Computed properties of La2InGaC2O2 (P3m1)

This crystal was modelled from YAlCO (P63mc; itself a constructed crystal) by replacing Al by Ga, then making a 1 + 1 superlattice of Ga and In (0001) planes (on the ordered crystal's own axes), then replacing Y by La.

VASP relaxed the cell in PBEsol, with PBE PAW potentials (C, O, Ga_d, In_d, La), a 520 eV cutoff, Gaussian smearing of 0.02 eV, at least 30 steps in each loop of a response to a field. That geometry also served for the hybrid HSE06 (VASP). A copy was also relaxed with the machine-learned potential SevenNet-0+D3(BJ).

Computing times, on virtual CPUs of a shared AMD EPYC server
Method | k-points | One run
PBEsol (VASP) | 8×8×2 | 95 s on 1 CPU
r2SCAN (VASP) | 8×8×2 | 3.4 min on 1 CPU
HLE17 (VASP) | 8×8×2 | 7.1 min on 1 CPU
DD-r2SCANH (VASP) | 5×5×1 | 4.5 min on 4 CPUs
HSE06 (VASP) | 5×5×1 | 4.1 min on 4 CPUs
RPA@r2SCAN (VASP) | n/a | 45 min on 16 CPUs
SevenNet-0+D3(BJ) | n/a | under 1 s on 1 CPU
One run is the wall time to compute the 8-atom cell from scratch, at fixed geometry with those k-points, plus any analysis of its bands, orbitals and charges, which differs between methods. One run of DD-r2SCANH (VASP) leaves out the run for its permittivity. The RPA's time for a cell covers about twenty starts of its program, on the primitive cell and several k-meshes, which count as one run.

The formation energy's elemental references include diamond-cubic C.

The crystal is trigonal (P3m1). Its primitive cell in extended XYZ format, in Å:
8
Lattice="3.7357 0 0 -1.8679 3.2352 0 0 0 10.7795" pbc="T T T"
C 0 2.157 7.1
C 1.868 1.078 1.465
O 0 0 4.445
O 0 0 9.638
In 0 0 2.284
Ga 0 0 7.733
La 0 2.157 10.606
La 1.868 1.078 5.446

Property | PBEsol | HSE06 | SevenNet-0+D3(BJ)
Band gap (eV) | 1.46 | 2.30 | n/a
Formation energy (eV/atom) | −1.146 | n/a | −1.162
Volume per atom (Å³) | 16.29 | n/a | 16.26
Bulk modulus (GPa) | 125 | n/a | 119
Harmonic-mean electron mass (m_e) | 0.259 | n/a | n/a

In PBEsol the gap is direct. HLE17 in the program VASP disagrees on the harmonic-mean electron mass, giving 0.952 m_e.

At 0 K, PBEsol finds no imaginary vibration at the zone centre. The RPA's numerical error is about 5 meV per atom in a crystal with a clear gap and 15 in one without, or at times three times that, so it doesn't resolve smaller differences. In RPA@r2SCAN (VASP), at the PBEsol geometry and so with some strain energy, this crystal's formation energy from the elements is −1.220 eV/atom.